Relaxed structures: Pm-3m Ca3SnO(110) on F-43m AlSb(110)

3 cells of Ca3SnO(110) on 4 of AlSb(110), with [1-11] along [1-10]; the film is strained by +4.7% and +4.7% in the plane and −1.7% along its normal. The learned potential PET-MAD placed the film on the substrate, for up to three pairs of terminations. DFT then relaxed up to 6 Å on each side of the interface, with the rest of the substrate held and the rest of the film rigid, and the same atoms of each slab alone.

The interface (44 Al, 63 Ca, 21 O, 44 Sb and 21 Sn atoms), relaxed in r2SCAN+rVV10:
193
Lattice="8.7189 0 0 0 12.3304 0 0 0 60.48" pbc="T T F"
Sb 2.175 1.735 7.184
Sb 6.535 1.735 7.184
Sb 2.175 7.9 7.184
Sb 6.535 7.9 7.184
Al 4.353 0.486 7.995
Al 8.712 0.486 7.995
Al 4.353 6.652 7.995
Al 8.712 6.652 7.995
Al 2.182 3.056 9.512
Al 6.542 3.056 9.512
Al 2.182 9.221 9.512
Al 6.542 9.221 9.512
Sb 0.002 4.606 9.651
Sb 4.361 4.606 9.651
Sb 0.002 10.772 9.651
Sb 4.361 10.772 9.651
Al 4.359 0.02 11.81
Al 8.718 0.02 11.81
Sb 2.181 1.57 11.765
Sb 6.541 1.57 11.765
Al 4.359 6.186 11.81
Al 8.718 6.186 11.81
Sb 2.181 7.736 11.765
Sb 6.541 7.736 11.765
Al 2.18 3.083 13.967
Al 6.539 3.083 13.967
Sb 0 4.624 13.967
Sb 4.359 4.624 13.967
Al 2.18 9.248 13.967
Al 6.539 9.248 13.967
Sb 0 10.789 13.967
Sb 4.359 10.789 13.967
Al 0 0 16.147
Al 4.359 0 16.147
Sb 2.18 1.541 16.147
Sb 6.539 1.541 16.147
Al 0 6.165 16.147
Al 4.359 6.165 16.147
Sb 2.18 7.707 16.147
Sb 6.539 7.707 16.147
Al 2.18 3.083 18.327
Al 6.539 3.083 18.327
Sb 0 4.624 18.327
Sb 4.359 4.624 18.327
Al 2.18 9.248 18.327
Al 6.539 9.248 18.327
Sb 0 10.789 18.327
Sb 4.359 10.789 18.327
Al 0 0 20.507
Al 4.359 0 20.507
Sb 2.18 1.541 20.507
Sb 6.539 1.541 20.507
Al 0 6.165 20.507
Al 4.359 6.165 20.507
Sb 2.18 7.707 20.507
Sb 6.539 7.707 20.507
Al 2.18 3.083 22.686
Al 6.539 3.083 22.686
Sb 0 4.624 22.686
Sb 4.359 4.624 22.686
Al 2.18 9.248 22.686
Al 6.539 9.248 22.686
Sb 0 10.789 22.686
Sb 4.359 10.789 22.686
Al 0.021 0.079 24.768
Al 4.3 0.058 24.846
Sb 6.522 1.526 24.808
Sb 2.164 7.648 24.816
Sb 2.152 1.649 24.936
Al 0.004 6.098 24.931
Al 4.354 6.111 24.929
Sb 6.557 7.661 24.872
Al 6.554 9.402 26.915
Sb 0.026 10.86 26.861
Al 6.482 3.034 26.967
Al 2.13 9.206 26.952
Sb 4.308 10.81 26.998
Al 2.215 3.119 27.211
Sb 4.389 4.646 27.208
Sb 8.615 4.674 27.297
Al 4.419 7.525 27.458
Sb 2.052 7.582 29.064
Al 8.566 12.248 29.112
Sb 6.429 1.585 29.169
Sb 2.365 1.189 29.254
Sb 6.414 8.34 29.38
Al 4.656 11.916 29.442
Al 8.369 6.472 29.583
Ca 0.151 3.213 30.185
Ca 4.55 5.996 30.251
Ca 1.736 10.383 30.416
Sn 4.925 9.945 31.539
Ca 5.225 2.926 31.865
Ca 7.721 11.874 31.996
Sn 7.762 5.446 32.063
Sn 2.099 1.347 32.17
O 3.526 5.702 32.175
Ca 2.001 7.506 32.156
O 0.793 9.553 32.263
O 6.494 1.334 32.547
Ca 7.811 8.648 33.403
Ca 2.204 4.41 33.503
Ca 4.992 0.299 33.737
Ca 5.005 6.361 33.718
Ca 7.942 2.43 33.769
Ca 1.966 10.625 33.788
Ca 8.038 5.574 35.342
O 6.456 7.615 35.295
Ca 2.164 1.455 35.418
O 0.738 3.461 35.38
Sn 5.067 3.475 35.384
Sn 2.18 7.581 35.4
Ca 5.042 9.582 35.409
O 3.594 11.641 35.383
Sn 7.953 11.656 35.41
Ca 5.079 0.397 37.032
Ca 7.986 2.452 37.032
Ca 2.173 4.507 37.032
Ca 5.079 6.562 37.032
Ca 7.986 8.617 37.032
Ca 2.173 10.672 37.032
Sn 2.173 1.424 38.703
O 6.532 1.424 38.703
Ca 5.079 3.479 38.703
O 3.626 5.534 38.703
Sn 7.986 5.534 38.703
Ca 2.173 7.589 38.703
O 0.72 9.644 38.703
Sn 5.079 9.644 38.703
Ca 7.986 11.699 38.703
Ca 5.079 0.397 40.373
Ca 7.986 2.452 40.373
Ca 2.173 4.507 40.373
Ca 5.079 6.562 40.373
Ca 7.986 8.617 40.373
Ca 2.173 10.672 40.373
Ca 2.173 1.424 42.044
O 0.72 3.479 42.044
Sn 5.079 3.479 42.044
Ca 7.986 5.534 42.044
Sn 2.173 7.589 42.044
O 6.532 7.589 42.044
Ca 5.079 9.644 42.044
O 3.626 11.699 42.044
Sn 7.986 11.699 42.044
Ca 5.079 0.397 43.715
Ca 7.986 2.452 43.715
Ca 2.173 4.507 43.715
Ca 5.079 6.562 43.715
Ca 7.986 8.617 43.715
Ca 2.173 10.672 43.715
Sn 2.173 1.424 45.386
O 6.532 1.424 45.386
Ca 5.079 3.479 45.386
O 3.626 5.534 45.386
Sn 7.986 5.534 45.386
Ca 2.173 7.589 45.386
O 0.72 9.644 45.386
Sn 5.079 9.644 45.386
Ca 7.986 11.699 45.386
Ca 5.079 0.397 47.056
Ca 7.986 2.452 47.056
Ca 2.173 4.507 47.056
Ca 5.079 6.562 47.056
Ca 7.986 8.617 47.056
Ca 2.173 10.672 47.056
Ca 2.223 1.456 48.716
O 0.719 3.478 48.684
Sn 5.043 3.458 48.688
Ca 8.035 5.566 48.716
Sn 2.137 7.568 48.688
O 6.531 7.588 48.684
Ca 5.129 9.676 48.716
O 3.625 11.698 48.684
Sn 7.95 11.678 48.688
Ca 7.924 2.406 50.216
Ca 5.017 6.516 50.216
Ca 2.111 10.626 50.216
Ca 4.985 0.327 50.675
Ca 2.079 4.437 50.675
Ca 7.891 8.547 50.675
Sn 2.068 1.35 52.027
O 6.726 1.571 52.007
Ca 5.091 3.481 51.976
Sn 7.881 5.46 52.027
O 3.82 5.681 52.007
Ca 2.185 7.591 51.976
Sn 4.974 9.57 52.027
O 0.913 9.791 52.007
Ca 7.997 11.701 51.976
Ca 8.231 2.626 53.356
Ca 5.324 6.737 53.356
Ca 2.418 10.847 53.356

The strained slab of Pm-3m Ca3SnO(110) alone (63 Ca, 21 O and 21 Sn atoms), relaxed in r2SCAN+rVV10:
105
Lattice="8.7189 0 0 0 12.3304 0 0 0 35.84" pbc="T T F"
Ca 8.191 2.621 6.612
Ca 5.286 6.733 6.612
Ca 2.383 10.844 6.612
Sn 2.042 1.355 7.933
Sn 7.855 5.466 7.933
Sn 4.95 9.576 7.933
O 6.691 1.579 7.962
Ca 5.056 3.471 7.991
O 3.787 5.688 7.961
Ca 2.146 7.582 7.988
O 0.882 9.798 7.96
Ca 7.966 11.684 7.989
Ca 4.966 0.335 9.288
Ca 2.056 4.444 9.291
Ca 7.866 8.551 9.298
Ca 7.884 2.397 9.743
Ca 4.975 6.51 9.744
Ca 2.072 10.618 9.743
Ca 2.174 1.444 11.248
Ca 7.985 5.553 11.249
Ca 5.079 9.667 11.249
Sn 4.998 3.444 11.252
O 0.673 3.466 11.269
Sn 2.091 7.553 11.251
O 6.487 7.577 11.268
O 3.579 11.685 11.27
Sn 7.904 11.663 11.251
Ca 5.045 0.392 12.908
Ca 7.951 2.447 12.908
Ca 2.139 4.502 12.908
Ca 5.045 6.557 12.908
Ca 7.951 8.612 12.908
Ca 2.139 10.667 12.908
Sn 2.139 1.419 14.579
O 6.498 1.419 14.579
Ca 5.045 3.474 14.579
O 3.592 5.529 14.579
Sn 7.951 5.529 14.579
Ca 2.139 7.585 14.579
O 0.685 9.64 14.579
Sn 5.045 9.64 14.579
Ca 7.951 11.695 14.579
Ca 5.045 0.392 16.25
Ca 7.951 2.447 16.25
Ca 2.139 4.502 16.25
Ca 5.045 6.557 16.25
Ca 7.951 8.612 16.25
Ca 2.139 10.667 16.25
Ca 2.139 1.419 17.92
O 0.685 3.474 17.92
Sn 5.045 3.474 17.92
Ca 7.951 5.529 17.92
Sn 2.139 7.585 17.92
O 6.498 7.585 17.92
Ca 5.045 9.64 17.92
O 3.592 11.695 17.92
Sn 7.951 11.695 17.92
Ca 5.045 0.392 19.591
Ca 7.951 2.447 19.591
Ca 2.139 4.502 19.591
Ca 5.045 6.557 19.591
Ca 7.951 8.612 19.591
Ca 2.139 10.667 19.591
Sn 2.139 1.419 21.262
O 6.498 1.419 21.262
Ca 5.045 3.474 21.262
O 3.592 5.529 21.262
Sn 7.951 5.529 21.262
Ca 2.139 7.585 21.262
O 0.685 9.64 21.262
Sn 5.045 9.64 21.262
Ca 7.951 11.695 21.262
Ca 5.045 0.392 22.933
Ca 7.951 2.447 22.933
Ca 2.139 4.502 22.933
Ca 5.045 6.557 22.933
Ca 7.951 8.612 22.933
Ca 2.139 10.667 22.933
Ca 2.188 1.452 24.592
O 0.684 3.473 24.561
Sn 5.009 3.453 24.564
Ca 8.001 5.562 24.592
Sn 2.103 7.563 24.564
O 6.496 7.583 24.561
Ca 5.094 9.672 24.592
O 3.59 11.693 24.561
Sn 7.915 11.674 24.564
Ca 7.889 2.401 26.092
Ca 4.983 6.511 26.092
Ca 2.076 10.621 26.092
Ca 4.951 0.322 26.551
Ca 2.044 4.432 26.551
Ca 7.857 8.542 26.551
Sn 2.034 1.346 27.903
O 6.691 1.566 27.883
Ca 5.056 3.476 27.852
Sn 7.846 5.456 27.903
O 3.785 5.676 27.883
Ca 2.15 7.586 27.852
Sn 4.94 9.566 27.903
O 0.879 9.786 27.883
Ca 7.963 11.696 27.852
Ca 8.196 2.622 29.232
Ca 5.29 6.732 29.232
Ca 2.384 10.842 29.232
